Relaxed structures from a DFT study of these cases:
- bis(ethylcyclopentadienyl)ruthenium adsorbed on a full inhibitor layer of butanal (bound by butanal → C4H7O* + ½ H2; 3.8 per nm²) on bare Ru(0001)
- the reaction Ru(EtCp)2 → C14H17Ru* + H* (by C-H scission; Ru(EtCp)2 = bis(ethylcyclopentadienyl)ruthenium) at a full inhibitor layer of butanal (bound by butanal → C4H7O* + ½ H2; 3.8 per nm²) on bare Ru(0001)
- bis(ethylcyclopentadienyl)ruthenium adsorbed on a full inhibitor layer of butanal (bound by butanal → C4H7O* + ½ H2; 3.8 per nm²), less one molecule per cell, on bare Ru(0001)
- the reaction Ru(EtCp)2 → C14H17Ru* + H* (by C-H scission; Ru(EtCp)2 = bis(ethylcyclopentadienyl)ruthenium) at a full inhibitor layer of butanal (bound by butanal → C4H7O* + ½ H2; 3.8 per nm²), less one molecule per cell, on bare Ru(0001)

They can include metastable forms and reference structures, such as a clean host or a free molecule. Learned potentials proposed many of the starting structures, and made any amorphous part.

A slab (C24H42O6Ru100), relaxed in r2SCAN+rVV10 with the first 50 atoms held:
172
Lattice="13.485 0 0 -6.7425 11.6784 0 0 0 25" pbc="T T F"
Ru 0 1.557 6
Ru 2.697 1.557 6
Ru 5.394 1.557 6
Ru 8.091 1.557 6
Ru 10.788 1.557 6
Ru -1.349 3.893 6
Ru 1.348 3.893 6
Ru 4.045 3.893 6
Ru 6.742 3.893 6
Ru 9.439 3.893 6
Ru -2.697 6.229 6
Ru 0 6.229 6
Ru 2.697 6.229 6
Ru 5.394 6.229 6
Ru 8.091 6.229 6
Ru -4.046 8.564 6
Ru -1.349 8.564 6
Ru 1.348 8.564 6
Ru 4.045 8.564 6
Ru 6.742 8.564 6
Ru -5.394 10.9 6
Ru -2.697 10.9 6
Ru 0 10.9 6
Ru 2.697 10.9 6
Ru 5.394 10.9 6
Ru 1.348 0.779 8.126
Ru 4.045 0.779 8.126
Ru 6.742 0.779 8.126
Ru 9.439 0.779 8.126
Ru 12.136 0.779 8.126
Ru 0 3.114 8.126
Ru 2.697 3.114 8.126
Ru 5.394 3.114 8.126
Ru 8.091 3.114 8.126
Ru 10.788 3.114 8.126
Ru -1.349 5.45 8.126
Ru 1.348 5.45 8.126
Ru 4.045 5.45 8.126
Ru 6.742 5.45 8.126
Ru 9.439 5.45 8.126
Ru -2.697 7.786 8.126
Ru 0 7.786 8.126
Ru 2.697 7.786 8.126
Ru 5.394 7.786 8.126
Ru 8.091 7.786 8.126
Ru -4.046 10.121 8.126
Ru -1.349 10.121 8.126
Ru 1.348 10.121 8.126
Ru 4.045 10.121 8.126
Ru 6.742 10.121 8.126
Ru 10.798 1.537 10.244
Ru 2.68 1.56 10.235
Ru 5.391 1.553 10.247
Ru 1.341 3.89 10.249
Ru 4.041 3.897 10.24
Ru 9.435 3.884 10.243
Ru -0.001 6.221 10.244
Ru 8.083 6.231 10.236
Ru -1.351 8.562 10.234
Ru 6.747 8.559 10.233
Ru -2.688 10.886 10.236
Ru 2.699 10.891 10.239
Ru -0.013 1.55 10.257
Ru 8.086 1.557 10.253
Ru -1.349 3.882 10.269
Ru 6.723 3.894 10.289
Ru -2.694 6.23 10.281
Ru 2.693 6.226 10.254
Ru 5.389 6.215 10.251
Ru -4.048 8.558 10.27
Ru 1.351 8.557 10.252
Ru 4.037 8.567 10.255
Ru -5.399 10.9 10.252
Ru -0.016 10.909 10.257
Ru 5.374 10.901 10.251
Ru 3.988 0.749 12.335
Ru 1.358 0.783 12.293
Ru 6.756 0.787 12.305
Ru 12.128 0.761 12.292
Ru 2.756 3.142 12.283
Ru 5.315 3.121 12.32
Ru 8.14 3.135 12.275
Ru 10.719 3.114 12.311
Ru -1.293 5.436 12.308
Ru 1.303 5.458 12.316
Ru 4.029 5.475 12.279
Ru 9.43 5.458 12.271
Ru 0.01 7.791 12.296
Ru 2.674 7.76 12.292
Ru 5.367 7.773 12.272
Ru 8.08 7.763 12.319
Ru -4.051 10.114 12.281
Ru -1.333 10.112 12.313
Ru 1.347 10.11 12.266
Ru 6.728 10.144 12.298
Ru 9.368 0.741 12.409
Ru -0.074 3.055 12.397
Ru 6.705 5.427 12.388
Ru -2.678 7.756 12.376
Ru 4 10.076 12.381
O 3.857 2.871 14.121
O 9.378 3.003 14.087
O 0.179 5.282 14.112
C 2.79 0.686 14.225
H 1.853 1.317 14.173
H 7.265 1.523 14.184
H 5.54 8.212 14.206
C 5.367 9.344 14.199
C 8.182 0.876 14.312
C 7.749 6.187 14.33
O 7.864 7.501 14.331
H -0.422 7.94 14.323
C -1.423 8.485 14.256
O -1.366 9.798 14.33
O 6.439 10.072 14.34
C 3.932 1.539 14.366
C 9.374 1.673 14.37
C 0.348 3.973 14.411
H -3.865 10.181 14.425
C -0.739 3.088 14.55
H 8.69 5.6 14.458
H 3.247 7.75 14.534
H -1.72 3.565 14.591
C 6.545 5.483 14.611
C -2.571 7.71 14.591
C 4.044 9.746 14.554
H 1.322 3.718 14.835
H 12.358 0.992 14.936
H -2.93 5.587 14.924
H 5.703 6.128 14.864
H -3.438 8.295 14.887
H 4.755 1.232 15.011
H 10.169 1.349 15.044
H 2.082 8.976 15.017
H 0.563 10.712 15.026
C -4.148 11.084 15.016
C 3.13 8.686 15.123
H 4.012 10.714 15.055
H 5.752 3.578 15.188
H 7.515 3.669 15.193
H -5.216 10.962 15.194
C -0.621 1.85 15.404
C 6.602 4.218 15.433
H -1.367 6.149 15.435
C -2.419 6.434 15.396
C 1.222 11.508 15.383
H 0.426 1.548 15.49
H 2.177 11.058 15.651
H -2.307 10.977 16.175
C -3.384 11.005 16.333
H 6.398 0.951 16.402
C 7.354 0.473 16.63
C 3.442 8.366 16.585
H 11.247 2.41 16.749
H 4.476 8.032 16.698
C -1.194 2.089 16.801
C -2.973 6.627 16.806
H 9.453 6.894 16.772
C 6.577 4.549 16.927
H -3.668 10.099 16.872
H 3.113 0.189 16.961
H 8.017 1.242 17.036
H 2.782 7.584 16.965
H 5.666 5.091 17.193
H 7.43 5.172 17.204
H 3.311 9.255 17.209
H -0.637 2.875 17.315
H -2.445 7.431 17.326
H 12.34 1.181 17.406
H -2.868 5.714 17.396
H 0.433 11.404 17.407
H 6.612 3.637 17.529

A slab (C38H60O6Ru101), relaxed in r2SCAN+rVV10 with the first 50 atoms held:
205
Lattice="13.485 0 0 -6.7425 11.6784 0 0 0 30" pbc="T T F"
Ru 0 1.557 6
Ru 2.697 1.557 6
Ru 5.394 1.557 6
Ru 8.091 1.557 6
Ru 10.788 1.557 6
Ru -1.349 3.893 6
Ru 1.348 3.893 6
Ru 4.045 3.893 6
Ru 6.742 3.893 6
Ru 9.439 3.893 6
Ru -2.697 6.229 6
Ru 0 6.229 6
Ru 2.697 6.229 6
Ru 5.394 6.229 6
Ru 8.091 6.229 6
Ru -4.046 8.564 6
Ru -1.349 8.564 6
Ru 1.348 8.564 6
Ru 4.045 8.564 6
Ru 6.742 8.564 6
Ru -5.394 10.9 6
Ru -2.697 10.9 6
Ru 0 10.9 6
Ru 2.697 10.9 6
Ru 5.394 10.9 6
Ru 1.348 0.779 8.126
Ru 4.045 0.779 8.126
Ru 6.742 0.779 8.126
Ru 9.439 0.779 8.126
Ru 12.136 0.779 8.126
Ru 0 3.114 8.126
Ru 2.697 3.114 8.126
Ru 5.394 3.114 8.126
Ru 8.091 3.114 8.126
Ru 10.788 3.114 8.126
Ru -1.349 5.45 8.126
Ru 1.348 5.45 8.126
Ru 4.045 5.45 8.126
Ru 6.742 5.45 8.126
Ru 9.439 5.45 8.126
Ru -2.697 7.786 8.126
Ru 0 7.786 8.126
Ru 2.697 7.786 8.126
Ru 5.394 7.786 8.126
Ru 8.091 7.786 8.126
Ru -4.046 10.121 8.126
Ru -1.349 10.121 8.126
Ru 1.348 10.121 8.126
Ru 4.045 10.121 8.126
Ru 6.742 10.121 8.126
Ru 2.698 1.549 10.238
Ru 5.397 1.561 10.242
Ru 10.775 1.56 10.24
Ru 1.344 3.889 10.224
Ru 4.052 3.876 10.238
Ru 9.438 3.895 10.244
Ru 2.687 6.232 10.245
Ru 5.404 6.227 10.239
Ru 6.747 8.538 10.247
Ru 1.339 8.572 10.24
Ru -5.39 10.889 10.241
Ru -2.709 10.892 10.245
Ru 5.395 10.897 10.232
Ru 8.097 1.548 10.272
Ru 0.014 1.562 10.281
Ru -1.347 3.893 10.273
Ru 6.745 3.9 10.256
Ru -2.699 6.229 10.259
Ru -0.004 6.226 10.256
Ru 8.081 6.234 10.254
Ru -4.052 8.551 10.261
Ru -1.357 8.553 10.25
Ru 4.046 8.564 10.254
Ru 0 10.893 10.252
Ru 2.671 10.915 10.28
Ru 4.046 5.44 12.248
Ru 1.364 0.693 12.305
Ru 6.756 0.779 12.286
Ru 12.135 0.797 12.272
Ru 2.716 3.076 12.29
Ru 5.367 3.094 12.275
Ru 8.063 3.12 12.295
Ru 10.792 3.125 12.308
Ru 1.393 5.423 12.276
Ru -1.353 5.453 12.294
Ru 9.428 5.495 12.343
Ru -2.72 7.79 12.287
Ru 2.7 7.776 12.268
Ru 8.078 7.794 12.302
Ru -4.115 10.119 12.305
Ru -1.393 10.117 12.282
Ru 1.313 10.08 12.341
Ru 6.666 10.113 12.3
Ru 4.093 10.163 12.263
Ru 4.101 0.742 12.37
Ru 9.418 0.765 12.423
Ru 0.036 3.086 12.397
Ru 6.717 5.42 12.403
Ru -0.052 7.74 12.363
Ru 5.295 7.757 12.436
O 5.46 10.087 14.044
C 1.441 3.716 14.138
O -4.404 11.162 14.14
H 2.405 3.065 14.199
H 8.037 3.497 14.244
C 7.866 4.629 14.191
H -1.941 10.316 14.25
H 11.61 1.094 14.301
C 10.63 1.656 14.253
O 10.696 2.964 14.329
H 5.587 3.193 14.315
O 1.644 5.017 14.27
C 0.848 8.249 14.33
H 3.331 8.759 14.271
O 1.112 9.563 14.312
C -1.987 11.441 14.256
C 3.416 0.227 14.417
O 8.968 5.358 14.431
C 4.178 8.061 14.404
C 5.417 8.761 14.357
H 6.82 0.395 14.473
C -0.455 7.743 14.548
C 0.263 3.036 14.595
H 4.483 4.567 14.562
C 6.561 5.086 14.556
H -0.46 5.587 14.56
H -3.084 7.566 14.647
H 1.683 7.576 14.557
C 9.487 0.902 14.651
H -1.179 8.517 14.77
H 1.069 1.054 14.928
C 5.439 4.14 14.895
H 7.823 7.781 14.924
C 5.865 0.42 15.042
H 8.665 1.553 14.957
H -0.504 3.7 14.987
H 6.218 8.429 15.003
H 3.24 1.085 15.072
H 6.574 6.024 15.107
H 5.61 1.469 15.183
C -0.709 6.415 15.232
H 3.25 6.295 15.262
H 3.791 10.813 15.264
C 0.432 1.786 15.426
H -1.772 6.321 15.462
C 3.949 7.088 15.54
C -3.551 8.015 15.527
H -0.528 1.284 15.56
C 2.975 11.444 15.619
C 8.52 8.148 15.672
H 2.091 10.814 15.68
H 4.892 6.602 15.797
H 1.161 6.254 16.325
H -0.249 10.43 16.271
H 4.396 3.04 16.432
C 5.256 3.711 16.35
Ru 9.268 6.081 16.432
C -0.605 11.453 16.398
C 0.091 6.238 16.521
C -2.948 8.89 16.47
H 6.519 10.31 16.467
H 2.476 8.329 16.563
H 1.943 2.67 16.722
H 6.128 3.183 16.738
H -1.892 8.967 16.682
C -5.214 9.123 16.684
C 1.001 2.121 16.807
C 3.429 7.837 16.771
H 6.908 0.333 16.936
C 10.073 0.317 17.003
H 11.016 0.873 16.98
H 10.626 3.613 17.05
H 5.062 4.572 16.989
H -0.141 5.278 16.989
H -1.515 11.44 17.002
H 4.133 8.613 17.08
H -0.143 7.036 17.234
H 6.245 8.733 17.162
C -3.964 9.554 17.163
C 6.937 9.581 17.177
H 7.958 3.626 17.288
H 9.302 0.999 17.374
H 1.188 1.209 17.377
H 0.31 2.746 17.379
C 10.037 4.392 17.514
C 8.618 4.41 17.624
H 3.28 7.153 17.61
H 6.206 6.101 17.667
H 3.437 11.184 17.729
H -3.812 10.219 18.003
C -2.952 5.629 18.057
H -1.916 5.923 18.115
C 8.221 5.672 18.208
C 9.424 6.398 18.518
C 6.838 6.116 18.559
C 6.948 10.19 18.574
H -5.912 11.083 18.618
H 6.882 7.16 18.88
H 5.94 10.48 18.877
H -4.02 7.387 18.951
H 6.131 4.213 19.334
H 7.337 9.484 19.311
C 6.213 5.253 19.655
H 5.213 5.609 19.911
H 6.824 5.273 20.56

A slab (C34H53O5Ru101), relaxed in r2SCAN+rVV10 with the first 50 atoms held:
193
Lattice="13.485 0 0 -6.7425 11.6784 0 0 0 30" pbc="T T F"
Ru 0 1.557 6
Ru 2.697 1.557 6
Ru 5.394 1.557 6
Ru 8.091 1.557 6
Ru 10.788 1.557 6
Ru -1.349 3.893 6
Ru 1.348 3.893 6
Ru 4.045 3.893 6
Ru 6.742 3.893 6
Ru 9.439 3.893 6
Ru -2.697 6.229 6
Ru 0 6.229 6
Ru 2.697 6.229 6
Ru 5.394 6.229 6
Ru 8.091 6.229 6
Ru -4.046 8.564 6
Ru -1.349 8.564 6
Ru 1.348 8.564 6
Ru 4.045 8.564 6
Ru 6.742 8.564 6
Ru -5.394 10.9 6
Ru -2.697 10.9 6
Ru 0 10.9 6
Ru 2.697 10.9 6
Ru 5.394 10.9 6
Ru 1.348 0.779 8.126
Ru 4.045 0.779 8.126
Ru 6.742 0.779 8.126
Ru 9.439 0.779 8.126
Ru 12.136 0.779 8.126
Ru 0 3.114 8.126
Ru 2.697 3.114 8.126
Ru 5.394 3.114 8.126
Ru 8.091 3.114 8.126
Ru 10.788 3.114 8.126
Ru -1.349 5.45 8.126
Ru 1.348 5.45 8.126
Ru 4.045 5.45 8.126
Ru 6.742 5.45 8.126
Ru 9.439 5.45 8.126
Ru -2.697 7.786 8.126
Ru 0 7.786 8.126
Ru 2.697 7.786 8.126
Ru 5.394 7.786 8.126
Ru 8.091 7.786 8.126
Ru -4.046 10.121 8.126
Ru -1.349 10.121 8.126
Ru 1.348 10.121 8.126
Ru 4.045 10.121 8.126
Ru 6.742 10.121 8.126
Ru 5.389 1.563 10.235
Ru 8.091 1.554 10.249
Ru 10.784 1.559 10.232
Ru 1.348 3.893 10.239
Ru -2.708 6.241 10.248
Ru 2.694 6.233 10.249
Ru 5.401 6.214 10.228
Ru -1.354 8.558 10.228
Ru 4.046 8.564 10.239
Ru 6.757 8.552 10.242
Ru 5.389 10.886 10.239
Ru 2.7 1.544 10.266
Ru 0.001 1.558 10.263
Ru -1.355 3.881 10.262
Ru 4.046 3.879 10.26
Ru 6.728 3.89 10.263
Ru 9.443 3.883 10.261
Ru 0.006 6.222 10.25
Ru 8.082 6.233 10.255
Ru -4.052 8.562 10.265
Ru 1.354 8.56 10.256
Ru -5.397 10.89 10.275
Ru -2.705 10.898 10.264
Ru -0.007 10.895 10.252
Ru 2.69 10.904 10.26
Ru 1.34 0.74 12.292
Ru 6.737 0.748 12.274
Ru 12.141 0.777 12.268
Ru 2.682 3.099 12.297
Ru 5.406 3.104 12.345
Ru 8.079 3.148 12.28
Ru 10.765 3.097 12.334
Ru -1.374 5.434 12.27
Ru 1.35 5.447 12.312
Ru 4.073 5.431 12.278
Ru 6.766 5.446 12.292
Ru 9.395 5.466 12.283
Ru 0.029 7.76 12.3
Ru 2.725 7.799 12.309
Ru 8.097 7.758 12.309
Ru -4.077 10.097 12.303
Ru -1.321 10.085 12.301
Ru 1.364 10.122 12.281
Ru 4.098 10.125 12.285
Ru 6.699 10.121 12.345
Ru 4.023 0.755 12.414
Ru 9.393 0.761 12.375
Ru 0.009 3.078 12.363
Ru -2.697 7.75 12.383
Ru 5.375 7.736 12.364
C -1.227 8.36 14.132
O 5.26 9.927 14.113
C 1.234 3.86 14.235
C 4.243 7.699 14.247
H -0.185 7.789 14.152
H 3.251 8.247 14.233
C 5.23 1.255 14.289
O 5.609 2.547 14.286
O 10.491 2.784 14.336
H 2.269 3.377 14.278
O 1.228 5.165 14.344
H -1.238 5.66 14.315
O -1.147 9.654 14.324
C 10.313 1.468 14.361
C 5.354 8.598 14.37
H 6.031 0.51 14.489
H 3.809 5.569 14.483
C -2.32 7.529 14.541
H 11.207 0.847 14.564
C 3.882 0.903 14.608
C 9.047 0.853 14.559
H 1.265 1.168 14.631
C 0.142 2.998 14.551
H 8.245 1.562 14.785
H 3.329 1.801 14.882
H -0.74 3.496 14.948
H -2.904 5.498 14.935
H -2.994 10.45 14.913
H 1.361 10.616 14.872
C -2.011 6.123 14.984
H 6.196 8.311 14.996
H -0.396 0.994 15.135
C 4.185 6.436 15.076
H -3.096 8.033 15.117
H 3.112 10.626 15.084
C 0.46 1.671 15.196
H 7.494 5.889 15.248
C 2.203 11.204 15.274
H 5.19 6.149 15.404
C -3.28 11.373 15.414
H -4.372 11.369 15.482
H 9.137 3.822 15.747
H 2.253 6.921 15.914
H 8.121 8.744 15.917
C 7.958 5.672 16.204
H 4.632 3.893 16.29
C 3.24 6.612 16.262
C -1.406 6.071 16.386
H -0.461 6.619 16.419
C 8.83 4.571 16.463
H 6.311 1.858 16.643
C 0.889 1.832 16.655
H 1.791 2.445 16.736
H -1.217 5.041 16.695
H 3.116 5.68 16.813
H -1.584 11.271 16.757
C -2.668 11.384 16.816
C 2.005 11.384 16.78
H 3.627 7.374 16.944
H 7.831 0.259 16.996
H 6.112 7.654 17.049
C 7.871 8.911 16.97
H 7.304 9.844 17.033
H 1.094 0.865 17.119
H -2.101 6.517 17.103
H 9.582 0.264 17.213
H 0.1 2.325 17.228
C 5.124 3.654 17.222
H 3.862 0.642 17.338
H 1.94 10.416 17.282
C 6.024 2.562 17.406
C 7.824 6.445 17.405
H -3.057 10.561 17.418
C 7.082 7.734 17.548
H -4.675 9.042 17.51
Ru 7.093 4.418 17.763
C 9.251 4.66 17.826
H 9.922 3.978 18.328
C 8.638 5.816 18.403
C 5.03 4.354 18.465
H 6.867 7.912 18.606
H 4.43 5.23 18.665
C 6.478 2.583 18.759
H 7.172 1.885 19.201
C 5.869 3.698 19.425
H 8.763 6.168 19.417
C 6.001 4.066 20.869
H 8.159 4.178 20.925
H 5.819 5.14 20.972
H 5.202 3.566 21.433
H 7.517 2.628 21.465
C 7.348 3.706 21.482
H 7.404 4.031 22.522

A slab (C34H53O5Ru101), relaxed in r2SCAN+rVV10 with the first 50 atoms held:
193
Lattice="13.485 0 0 -6.7425 11.6784 0 0 0 30" pbc="T T F"
Ru 0 1.557 6
Ru 2.697 1.557 6
Ru 5.394 1.557 6
Ru 8.091 1.557 6
Ru 10.788 1.557 6
Ru -1.349 3.893 6
Ru 1.348 3.893 6
Ru 4.045 3.893 6
Ru 6.742 3.893 6
Ru 9.439 3.893 6
Ru -2.697 6.229 6
Ru 0 6.229 6
Ru 2.697 6.229 6
Ru 5.394 6.229 6
Ru 8.091 6.229 6
Ru -4.046 8.564 6
Ru -1.349 8.564 6
Ru 1.348 8.564 6
Ru 4.045 8.564 6
Ru 6.742 8.564 6
Ru -5.394 10.9 6
Ru -2.697 10.9 6
Ru 0 10.9 6
Ru 2.697 10.9 6
Ru 5.394 10.9 6
Ru 1.348 0.779 8.126
Ru 4.045 0.779 8.126
Ru 6.742 0.779 8.126
Ru 9.439 0.779 8.126
Ru 12.136 0.779 8.126
Ru 0 3.114 8.126
Ru 2.697 3.114 8.126
Ru 5.394 3.114 8.126
Ru 8.091 3.114 8.126
Ru 10.788 3.114 8.126
Ru -1.349 5.45 8.126
Ru 1.348 5.45 8.126
Ru 4.045 5.45 8.126
Ru 6.742 5.45 8.126
Ru 9.439 5.45 8.126
Ru -2.697 7.786 8.126
Ru 0 7.786 8.126
Ru 2.697 7.786 8.126
Ru 5.394 7.786 8.126
Ru 8.091 7.786 8.126
Ru -4.046 10.121 8.126
Ru -1.349 10.121 8.126
Ru 1.348 10.121 8.126
Ru 4.045 10.121 8.126
Ru 6.742 10.121 8.126
Ru 2.686 1.556 10.244
Ru 8.083 1.566 10.243
Ru 10.796 1.554 10.227
Ru 1.349 3.887 10.247
Ru 0 6.223 10.241
Ru 2.69 6.233 10.249
Ru 5.408 6.211 10.23
Ru -1.352 8.56 10.233
Ru 4.042 8.567 10.233
Ru 6.753 8.554 10.242
Ru -2.698 10.881 10.234
Ru 2.697 10.887 10.238
Ru 5.378 10.892 10.248
Ru -0.001 1.545 10.261
Ru 5.4 1.552 10.252
Ru -1.354 3.881 10.272
Ru 4.045 3.879 10.251
Ru 6.732 3.884 10.275
Ru 9.431 3.882 10.258
Ru -2.7 6.231 10.272
Ru 8.072 6.231 10.254
Ru -4.053 8.557 10.267
Ru 1.345 8.554 10.264
Ru -5.403 10.892 10.283
Ru -0.015 10.909 10.253
Ru 9.397 0.745 12.339
Ru 1.356 0.77 12.315
Ru 6.767 0.788 12.304
Ru 12.147 0.772 12.276
Ru 2.756 3.131 12.291
Ru 5.332 3.124 12.338
Ru 10.723 3.121 12.318
Ru 8.126 3.152 12.327
Ru -1.295 5.445 12.299
Ru 1.29 5.457 12.306
Ru 4.049 5.455 12.272
Ru 6.768 5.454 12.299
Ru 9.401 5.482 12.283
Ru 0 7.776 12.295
Ru 2.708 7.797 12.308
Ru 8.084 7.761 12.306
Ru -4.081 10.094 12.291
Ru -1.334 10.112 12.308
Ru 1.352 10.113 12.275
Ru 4.099 10.133 12.302
Ru 6.691 10.124 12.337
Ru 3.98 0.738 12.363
Ru -0.058 3.067 12.4
Ru 5.372 7.741 12.357
Ru -2.712 7.771 12.385
O 3.965 2.939 14.101
O 9.298 2.867 14.142
O 0.159 5.299 14.114
C 4.182 7.639 14.211
H 3.19 8.196 14.213
C -1.464 8.453 14.248
O 5.175 9.876 14.153
C 8.329 0.613 14.258
C 2.901 0.747 14.325
H 7.318 1.106 14.306
H 1.942 1.32 14.28
H 3.92 5.438 14.334
H -0.514 7.832 14.334
O -1.306 9.763 14.32
C 9.415 1.542 14.371
C 4.044 1.605 14.355
C 0.312 3.985 14.408
C 5.282 8.548 14.387
H 1.269 10.129 14.449
C -0.784 3.103 14.526
H -1.767 3.58 14.565
C -2.683 7.793 14.588
H 12.32 1.004 14.928
H 1.272 3.721 14.859
H -1.855 5.856 14.943
H -3.453 8.483 14.933
H -4.611 10.505 14.912
H 10.271 1.247 14.979
H 4.899 1.301 14.96
C 4.107 6.336 14.98
H 6.112 8.256 15.031
C 1.68 10.991 15.027
H 9.883 5.934 15.132
H 2.738 10.757 15.19
C -2.668 6.477 15.321
H -2.903 10.755 15.256
C -3.878 11.245 15.27
C -0.661 1.869 15.385
H 0.389 1.579 15.455
H 5.068 6.114 15.452
H 2.016 6.547 15.486
H 7.277 5.577 15.591
C 2.967 6.361 15.994
H -0.159 11.153 16.149
H 8.847 3.535 16.281
H 4.307 3.587 16.316
C 0.909 11.034 16.342
H 2.886 5.409 16.52
H 7.898 8.493 16.454
C 7.626 5.372 16.597
H 11.218 2.421 16.747
H 3.131 7.152 16.73
C -4.227 11.665 16.7
H 1.494 0.363 16.778
C -1.217 2.117 16.788
C -2.483 6.686 16.825
H 5.911 1.52 16.945
H 1.041 10.106 16.902
H 7.997 0.189 16.96
H 3.192 0.772 17.046
C 8.469 4.279 16.965
H -1.548 7.216 17.023
H -3.304 7.271 17.247
H 5.719 7.375 17.15
H -0.663 2.918 17.282
C 4.69 3.368 17.302
H -2.458 5.729 17.349
H 12.339 1.218 17.405
C 7.45 8.632 17.443
H 6.871 9.557 17.424
H -4.134 10.815 17.378
C 5.542 2.267 17.63
C 7.344 6.148 17.769
C 6.58 7.432 17.823
Ru 6.588 4.126 18.052
H 8.268 8.755 18.157
C 8.721 4.375 18.368
C 4.46 4.109 18.503
H 3.859 5.002 18.598
H 6.175 7.571 18.829
C 8.034 5.527 18.862
C 5.835 2.334 19.027
H 9.328 3.698 18.951
H 6.455 1.644 19.581
C 5.172 3.48 19.575
H 8.027 5.876 19.885
C 5.131 3.875 21.015
H 5.035 4.962 21.09
H 3.018 3.472 21.307
H 6.081 3.612 21.49
H 4.066 2.113 21.706
C 3.975 3.2 21.756
H 3.954 3.492 22.807
